Relaxed point defects in In3AsTe3 (Cm)

Each is one defect in a periodic cell, named by the atoms that it adds and removes. Nearby atoms may have rearranged, and its site needn't be the most stable one. Unless it was free, the lattice is the bulk crystal's, which may come from another functional.

Ge in place of one As atom (As7GeIn24Te24, charge +1), relaxed in r2SCAN+rVV10:
56
Lattice="1.2161 8.6856 -7.4757 1.2161 -8.6856 -7.4757 -14.467 0 0.0684" pbc="T T T"
In -12.036 0.001 -14.819
Te -9.393 0.038 -14.185
Te -6.349 -2.136 -12.504
Te 0.872 0.011 -12.496
Te -6.337 2.13 -12.489
In -5.533 -4.367 -10.989
Te -2.704 -4.337 -11.027
In -5.514 4.357 -10.964
Te -2.692 4.354 -10.968
In -12.642 -2.148 -10.876
Te -9.854 -2.122 -10.864
In -5.454 -0.011 -10.851
Te -9.82 2.113 -10.851
In -12.606 2.152 -10.872
Te -2.632 -0.02 -10.664
In -9.504 -4.374 -9.168
In -9.467 4.373 -9.153
In -2.186 -2.322 -9.066
In -2.173 2.281 -9.063
In -9.273 -0.015 -8.975
As 0.422 -6.513 -8.739
As -6.875 -4.345 -8.742
As 0.435 -2.188 -8.712
As 0.45 2.184 -8.721
As -6.839 4.337 -8.709
As 0.425 6.514 -8.732
Ge -6.662 -0.022 -8.566
In -6.241 -6.565 -7.518
In -6.186 6.569 -7.495
In -5.96 -2.232 -7.38
In -13.254 0.003 -7.357
In -5.95 2.186 -7.382
In -13.224 -4.329 -7.336
In -13.214 4.331 -7.341
Te -3.474 -7.1 -6.954
Te -3.462 7.287 -6.922
Te -3.43 -3.244 -6.773
Te -3.414 3.123 -6.753
Te -10.593 -4.393 -6.676
Te -10.587 4.454 -6.673
Te -10.652 0.018 -6.622
Te -7.655 -2.219 -5.065
Te -0.489 -0.009 -5.122
Te -7.668 2.195 -5.079
Te -0.353 -4.417 -5.028
Te -0.362 4.414 -5.047
Te -3.93 -0.005 -3.762
In 0.485 -2.162 -3.556
In -6.76 -0.001 -3.588
In 0.479 2.162 -3.566
Te -11.186 -2.194 -3.522
Te -11.195 2.178 -3.528
In -3.331 2.1 -1.952
In -3.342 -2.07 -1.893
In -10.82 -0.007 -1.754
As -8.181 -0.014 -1.377

Ge in place of one As atom (As15GeIn48Te48, charge -1), relaxed in r2SCAN+rVV10:
112
Lattice="0 17.3712 0 15.6831 0 -7.5441 2.4321 8.6856 -14.9515" pbc="T T T"
Te 16.465 8.712 -20.166
Te 16.447 13.056 -20.174
Te 16.454 17.394 -20.175
Te 16.449 21.74 -20.174
In 17.415 6.533 -18.62
In 10.179 8.714 -18.581
In 17.421 10.894 -18.62
In 10.171 13.065 -18.578
In 17.411 15.224 -18.625
In 10.167 17.398 -18.587
In 17.41 19.567 -18.627
In 10.174 21.737 -18.577
Te 12.979 13.037 -18.452
Te 12.981 17.382 -18.466
Te 12.986 8.698 -18.444
Te 12.98 21.728 -18.449
In 13.476 6.529 -16.67
In 13.476 10.882 -16.671
In 13.473 15.223 -16.684
In 13.476 19.554 -16.684
In 6.249 8.701 -16.627
In 6.238 13.053 -16.623
In 6.245 17.385 -16.642
In 6.241 21.721 -16.63
As 16.113 6.542 -16.338
As 8.892 8.712 -16.294
As 16.112 10.886 -16.34
As 8.882 13.052 -16.294
As 16.114 15.224 -16.338
As 8.886 17.396 -16.293
As 16.117 19.573 -16.338
As 8.884 21.741 -16.293
In 9.698 6.539 -14.984
In 2.464 8.716 -14.953
In 9.697 10.89 -14.984
In 2.459 13.066 -14.957
In 9.696 15.225 -14.987
In 2.46 17.399 -14.963
In 9.695 19.572 -14.988
In 2.455 21.736 -14.959
Te 12.322 6.378 -14.214
Te 5.083 8.544 -14.173
Te 12.321 10.718 -14.215
Te 5.076 12.869 -14.169
Te 12.321 15.056 -14.223
Te 5.081 17.232 -14.187
Te 12.32 19.408 -14.225
Te 5.074 21.596 -14.176
Te 15.253 4.371 -12.693
Te 8.027 6.542 -12.675
Te 15.231 8.712 -12.695
Te 8.031 10.882 -12.673
Te 15.251 13.052 -12.691
Te 8.017 15.222 -12.653
Te 15.252 17.396 -12.692
Te 8.017 19.568 -12.655
In 16.197 2.201 -11.135
In 8.945 4.383 -11.095
In 16.2 6.55 -11.142
In 8.941 8.712 -11.053
In 16.197 10.874 -11.142
In 8.948 13.041 -11.092
In 16.197 15.223 -11.135
In 8.96 17.396 -11.104
Te 11.757 4.358 -10.968
Te 11.777 8.695 -10.994
Te 11.761 13.034 -10.965
Te 11.766 17.38 -10.965
Te 4.521 6.526 -10.924
Te 4.524 10.852 -10.911
Te 4.533 15.196 -10.931
Te 4.533 19.552 -10.937
In 12.254 2.197 -9.196
In 5.052 4.365 -9.163
In 12.245 6.552 -9.193
In 12.249 10.849 -9.198
In 5.053 13.028 -9.153
In 12.253 15.208 -9.19
In 5.028 17.383 -9.168
In 5.089 8.69 -9.115
As 14.897 2.2 -8.854
As 14.894 6.542 -8.865
As 14.895 10.881 -8.863
As 14.896 15.226 -8.853
As 7.685 4.379 -8.795
Ge 7.672 8.711 -8.805
As 7.687 13.046 -8.792
As 7.667 17.398 -8.819
In 8.483 2.204 -7.524
In 1.252 4.378 -7.486
In 8.509 6.608 -7.531
In 1.236 8.718 -7.483
In 8.496 10.818 -7.532
In 1.249 13.054 -7.486
In 8.48 15.228 -7.522
In 1.245 17.4 -7.491
Te 11.103 2.02 -6.738
Te 3.87 4.204 -6.712
Te 11.133 6.334 -6.724
Te 3.832 8.571 -6.689
Te 11.132 10.817 -6.725
Te 3.865 12.919 -6.701
Te 11.099 15.113 -6.729
Te 3.864 17.24 -6.711
Te 6.806 2.198 -5.181
Te 6.81 6.535 -5.176
Te 6.808 10.894 -5.172
Te 6.803 15.227 -5.179
Te 3.321 2.183 -3.453
Te 3.324 6.519 -3.47
Te 3.323 10.866 -3.469
Te 3.321 15.207 -3.455

One Te vacancy (As8In24Te23), relaxed in r2SCAN+rVV10:
55
Lattice="1.2161 8.6856 -7.4757 1.2161 -8.6856 -7.4757 -14.467 0 0.0684" pbc="T T T"
Te 1.286 -0.004 -12.866
Te -6.373 -2.16 -12.455
Te -6.381 2.14 -12.458
In 1.779 -2.173 -11.123
In 1.782 2.167 -11.121
Te -2.566 -0.003 -10.952
In -5.464 -4.377 -10.94
Te -2.654 -4.387 -10.92
In -5.383 -0.005 -10.933
In -5.472 4.361 -10.941
Te -2.661 4.373 -10.931
Te -9.885 -2.207 -10.84
Te -9.886 2.218 -10.836
In -2.184 -2.191 -9.153
In -2.185 2.188 -9.154
In -2.206 -6.588 -9.129
In -9.441 -4.437 -9.131
In -9.417 0.006 -9.107
In -9.447 4.447 -9.115
In -2.21 6.578 -9.146
As 0.456 -6.622 -8.819
As 0.469 -2.173 -8.836
As 0.468 2.164 -8.836
As 0.45 6.605 -8.827
As -6.821 -4.372 -8.691
As -6.784 -0.012 -8.703
As -6.825 4.353 -8.687
In 1.208 -4.4 -7.579
In 1.201 4.393 -7.573
In 1.214 -0.002 -7.485
In -6.072 -6.574 -7.409
In -6.022 -2.19 -7.383
In -6.024 2.167 -7.385
In -6.065 6.552 -7.408
Te -3.436 -6.526 -6.697
Te -10.666 -4.851 -6.718
Te -3.38 -2.138 -6.707
Te -10.628 0.023 -6.665
Te -3.383 2.207 -6.71
Te -10.681 4.883 -6.706
Te -3.426 6.602 -6.706
Te -0.418 -4.388 -5.204
Te -0.436 -0.003 -5.156
Te -0.43 4.378 -5.203
Te -7.701 -2.222 -5.05
Te -7.7 2.207 -5.052
In 0.493 -2.218 -3.65
In 0.489 2.215 -3.648
Te -11.165 -2.105 -3.459
Te -4.137 0 -3.451
Te -11.168 2.112 -3.469
In -6.987 -0.005 -3.413
In -11.144 0.006 -1.432
As -8.375 -0.013 -1.131
In -13.808 -0.014 -0.171

One interstitial H atom (As8HIn24Te24, charge +1), loosely relaxed in r2SCAN+rVV10:
57
Lattice="1.2161 8.6856 -7.4757 1.2161 -8.6856 -7.4757 -14.467 0 0.0684" pbc="T T T"
In -12.03 -0.026 -14.815
H -2.265 -0.271 -14.318
Te -9.397 0.031 -14.126
Te -6.421 -2.204 -12.462
Te 0.818 -0.043 -12.526
Te -6.433 2.136 -12.474
In 1.759 -2.202 -10.967
In 1.731 2.143 -10.977
In -5.503 4.327 -10.954
Te -2.691 4.298 -10.953
In -5.493 -4.389 -10.935
Te -2.687 -4.354 -10.887
Te -9.906 -2.185 -10.887
In -5.5 -0.022 -10.92
Te -2.698 -0.018 -10.852
Te -9.933 2.137 -10.901
In -2.15 6.49 -9.251
In -2.18 -6.544 -9.16
In -9.484 -4.368 -9.099
In -2.205 -2.195 -9.083
In -9.477 -0.015 -9.08
In -2.208 2.178 -9.094
In -9.51 4.329 -9.122
As 0.425 -6.541 -8.71
As -6.844 -4.37 -8.688
As 0.42 -2.203 -8.711
As -6.836 -0.036 -8.666
As 0.413 2.137 -8.708
As -6.873 4.285 -8.713
As 0.432 6.476 -8.711
In -6.102 -6.548 -7.397
In -6.043 -2.208 -7.37
In -6.052 2.136 -7.375
In -6.173 6.474 -7.43
In -13.248 -4.365 -7.331
In -13.258 -0.035 -7.332
In -13.246 4.297 -7.327
Te -3.438 6.613 -6.76
Te -3.425 -6.735 -6.702
Te -3.429 2.456 -6.671
Te -10.619 -4.318 -6.631
Te -3.415 -2.284 -6.647
Te -10.632 0.038 -6.621
Te -10.617 4.384 -6.64
Te -0.425 -4.387 -5.057
Te -0.441 -0.023 -5.062
Te -7.665 -2.199 -5.015
Te -7.657 2.14 -5.007
Te -0.403 4.324 -5.041
In 0.502 -2.198 -3.527
In -6.707 -0.033 -3.488
Te -3.894 -0.006 -3.495
In 0.515 2.135 -3.513
Te -11.162 -2.191 -3.45
Te -11.15 2.16 -3.44
In -10.726 -0.02 -1.657
As -8.084 -0.024 -1.249

One interstitial H atom (As8HIn24Te24, charge -1), relaxed in r2SCAN+rVV10:
57
Lattice="1.2161 8.6856 -7.4757 1.2161 -8.6856 -7.4757 -14.467 0 0.0684" pbc="T T T"
In -12.009 0.004 -14.856
Te -9.376 0.105 -14.167
Te 0.862 0.033 -12.555
Te -6.481 2.154 -12.619
Te -6.388 -2.134 -12.489
In -5.468 -4.329 -11
Te -2.657 -4.328 -10.954
In 1.765 -2.146 -11.005
Te -2.643 -0.038 -11.039
Te -2.552 4.45 -11.043
Te -9.893 -2.118 -10.922
In -5.449 0.133 -10.935
Te -9.925 2.206 -10.886
In 1.727 2.196 -10.929
In -5.333 4.006 -10.808
H -4.687 2.301 -9.843
In -2.633 2.208 -9.283
In -2.199 -2.142 -9.18
In -2.19 6.541 -9.174
In -2.201 -6.482 -9.147
In -9.417 -4.307 -9.149
In -9.43 0.034 -9.096
In -9.443 4.384 -9.096
As 0.21 2.181 -8.792
As 0.432 -6.496 -8.737
As -6.795 -4.318 -8.736
As 0.428 -2.142 -8.746
As -6.809 0.006 -8.683
As -6.83 4.378 -8.669
As 0.434 6.519 -8.741
In 1.196 0.096 -7.499
In 1.179 4.275 -7.495
In -6.024 -6.503 -7.446
In -13.217 -4.314 -7.385
In -6.034 -2.17 -7.364
In -5.987 2.197 -7.411
In -6.03 6.549 -7.387
Te -3.397 -6.446 -6.703
Te -10.585 -4.241 -6.695
Te -3.372 -2.079 -6.734
Te -10.648 0.052 -6.663
Te -3.354 2.234 -6.658
Te -10.669 4.445 -6.67
Te -3.376 6.564 -6.728
Te -0.338 -4.321 -5.078
Te -0.374 0.024 -5.082
Te -0.389 4.373 -5.074
Te -7.523 -2.309 -4.951
Te -7.618 2.158 -5.024
In 0.554 -2.135 -3.526
In -6.677 -0.05 -3.542
Te -3.866 0.041 -3.466
Te -11.122 2.208 -3.466
In 0.535 2.201 -3.533
Te -11.104 -2.147 -3.448
In -10.633 0.036 -1.672
As -8.008 0.01 -1.273

One interstitial H atom (As8HIn24Te24, atomic moments summing to 0.6 μB), loosely relaxed in r2SCAN+rVV10:
57
Lattice="1.2161 8.6856 -7.4757 1.2161 -8.6856 -7.4757 -14.467 0 0.0684" pbc="T T T"
Te -9.307 0.016 -14.06
Te 0.938 -0.003 -12.689
Te -6.431 -2.181 -12.518
Te -6.428 2.166 -12.519
In 1.721 -2.153 -11.087
In 1.721 2.151 -11.088
In -5.49 -4.347 -10.986
In -5.472 -0.006 -10.993
Te -2.659 -0.002 -10.992
In -5.493 4.337 -10.984
Te -2.686 -4.36 -10.949
Te -9.925 -2.174 -10.897
Te -9.925 2.169 -10.893
Te -2.688 4.354 -10.949
In -2.195 -2.164 -9.191
In -2.197 2.162 -9.19
In -2.228 -6.499 -9.12
In -9.452 -4.344 -9.135
In -9.446 -0.003 -9.128
In -9.455 4.339 -9.127
In -2.234 6.496 -9.122
As 0.428 -2.162 -8.792
As 0.425 2.152 -8.794
As 0.379 -6.446 -8.703
As -6.827 -4.359 -8.724
As -6.812 -0.01 -8.729
As -6.828 4.339 -8.721
As 0.371 6.43 -8.702
In 1.179 -0.004 -7.47
In -6.064 -6.563 -7.441
In 1.161 -4.29 -7.402
In -6.027 -2.187 -7.427
In -6.028 2.167 -7.425
In 1.156 4.278 -7.4
In -6.067 6.544 -7.439
Te -3.442 -6.471 -6.679
Te -10.641 -4.379 -6.675
Te -3.386 -2.148 -6.734
Te -10.645 0.03 -6.669
Te -3.386 2.19 -6.732
Te -10.648 4.419 -6.67
Te -3.443 6.511 -6.68
Te -7.617 -2.169 -5.052
Te -0.445 -0.006 -5.131
Te -7.619 2.156 -5.051
Te -0.37 -4.265 -5.017
Te -0.379 4.263 -5.017
Te -11.095 -2.202 -3.465
In -6.691 -0.005 -3.478
Te -11.103 2.192 -3.467
In -13.899 -2.009 -3.353
Te -3.885 -0.003 -3.426
In 0.559 2.016 -3.435
H -13.33 -0.02 -2.082
In -10.837 -0.004 -1.692
As -8.118 -0.01 -1.284
In -14.254 -0.009 -0.231

One interstitial H atom (As8HIn24Te24, charge +3), loosely relaxed in r2SCAN+rVV10:
57
Lattice="1.2161 8.6856 -7.4757 1.2161 -8.6856 -7.4757 -14.467 0 0.0684" pbc="T T T"
In -11.995 0.06 -14.785
H -2.246 -0.231 -14.305
Te -9.42 0.783 -14.138
Te 0.784 0.004 -12.565
Te -6.523 -2.188 -12.541
Te -6.414 2.244 -12.463
Te -9.937 -2.172 -11.172
In 1.708 -2.18 -11.05
In -5.564 -4.354 -10.988
In -5.578 -0.011 -10.989
In 1.715 2.144 -10.995
Te -2.763 -4.342 -10.946
Te -2.779 -0.007 -10.931
Te -9.936 2.175 -10.931
In -5.41 4.363 -10.902
Te -2.603 4.358 -10.897
In -9.379 -4.245 -9.311
In -9.371 -0.082 -9.335
In -2.226 -6.473 -9.161
In -2.371 -2.176 -9.158
In -2.278 2.138 -9.133
In -2.06 6.505 -9.135
In -9.425 4.252 -9.029
As 0.274 -2.176 -8.846
As 0.359 2.146 -8.752
As 0.397 -6.499 -8.73
As -6.822 -4.322 -8.682
As -6.822 -0.018 -8.679
As -6.799 4.306 -8.672
As 0.566 6.497 -8.618
In 1.045 -4.273 -7.482
In 1.01 -0.061 -7.492
In -6.067 -6.503 -7.369
In -6.121 6.501 -7.395
In -6.038 -2.168 -7.334
In -6.028 2.151 -7.348
In -13.23 4.244 -7.305
Te -10.693 -3.592 -6.832
Te -10.705 -0.656 -6.849
Te -3.401 -6.6 -6.675
Te -3.407 -2.207 -6.651
Te -3.4 2.353 -6.661
Te -10.648 3.492 -6.68
Te -3.408 6.633 -6.678
Te -0.453 4.33 -5.087
Te -0.386 -4.33 -5.031
Te -0.386 -0.018 -5.023
Te -7.628 2.084 -4.983
Te -7.602 -2.17 -4.944
In 0.55 -2.175 -3.473
In 0.5 2.202 -3.519
In -6.607 -0.022 -3.43
Te -3.8 -0.014 -3.425
Te -11.156 2.171 -3.425
Te -11.127 -2.175 -3.191
In -10.638 0.08 -1.548
As -8.009 0.012 -1.205

One In vacancy (As9In26Te27, net moment 0.4 μB), relaxed in r2SCAN+rVV10:
62
Lattice="0 -13.0284 0 -8.4496 19.5426 7.5099 -13.251 0 -7.4074" pbc="T T T"
In -13.253 -8.739 -7.361
In -13.253 -4.398 -7.36
In -13.237 -0.057 -7.358
Te -14.929 4.337 -5.051
Te -14.832 -4.325 -4.976
Te -14.873 -0.056 -5.018
Te -11.129 2.136 -3.612
In -6.713 -8.756 -3.502
In -6.732 -4.387 -3.484
In -13.757 -2.167 -3.466
In -13.884 2.163 -3.538
In -13.924 6.47 -3.496
Te -11.121 -6.478 -3.38
In -6.747 -0.057 -3.381
Te -11.159 -1.768 -2.671
In -10.595 4.215 -1.854
In -3.372 -10.944 -1.728
In -3.411 -6.639 -1.672
In -10.665 -4.276 -1.591
In -3.416 -2.266 -1.612
In -17.989 2.127 -1.63
In -17.886 6.438 -1.571
In -17.831 10.825 -1.512
As -8.319 -0.031 -1.312
As -15.368 2.141 -1.336
As -8.02 -4.343 -1.208
As -8.006 4.267 -1.216
As -15.242 6.501 -1.211
As -15.171 10.85 -1.202
In -7.215 -2.053 -0.041
In -14.452 0.071 0.038
Te -11.756 0.847 0.035
In -7.185 1.968 -0.046
In -14.644 4.256 0.05
In -7.224 6.486 0.029
In -14.42 8.676 0.14
Te -11.91 3.628 0.641
Te -4.551 2.169 0.733
Te -4.584 -6.556 0.791
Te -4.61 -2.268 0.833
Te -11.832 8.081 0.818
Te -19.051 6.321 0.893
Te -19.064 10.816 0.948
Te -19.062 15.072 0.879
Te -8.869 10.8 2.349
Te -8.783 2.097 2.385
Te -8.836 6.455 2.407
Te -16.028 12.98 2.429
Te -16.075 8.608 2.462
Te -16.12 17.328 2.482
In -7.909 8.662 3.925
In -7.945 12.93 3.941
Te -5.136 -0.087 4.044
In -7.944 4.272 3.954
Te -5.148 4.304 4.012
Te -12.348 10.783 4.005
Te -12.369 6.374 4.088
Te -5.097 8.65 4.099
Te -12.364 15.109 4.113
As -9.197 8.628 6.214
As -9.229 12.967 6.231
As -9.231 17.311 6.239
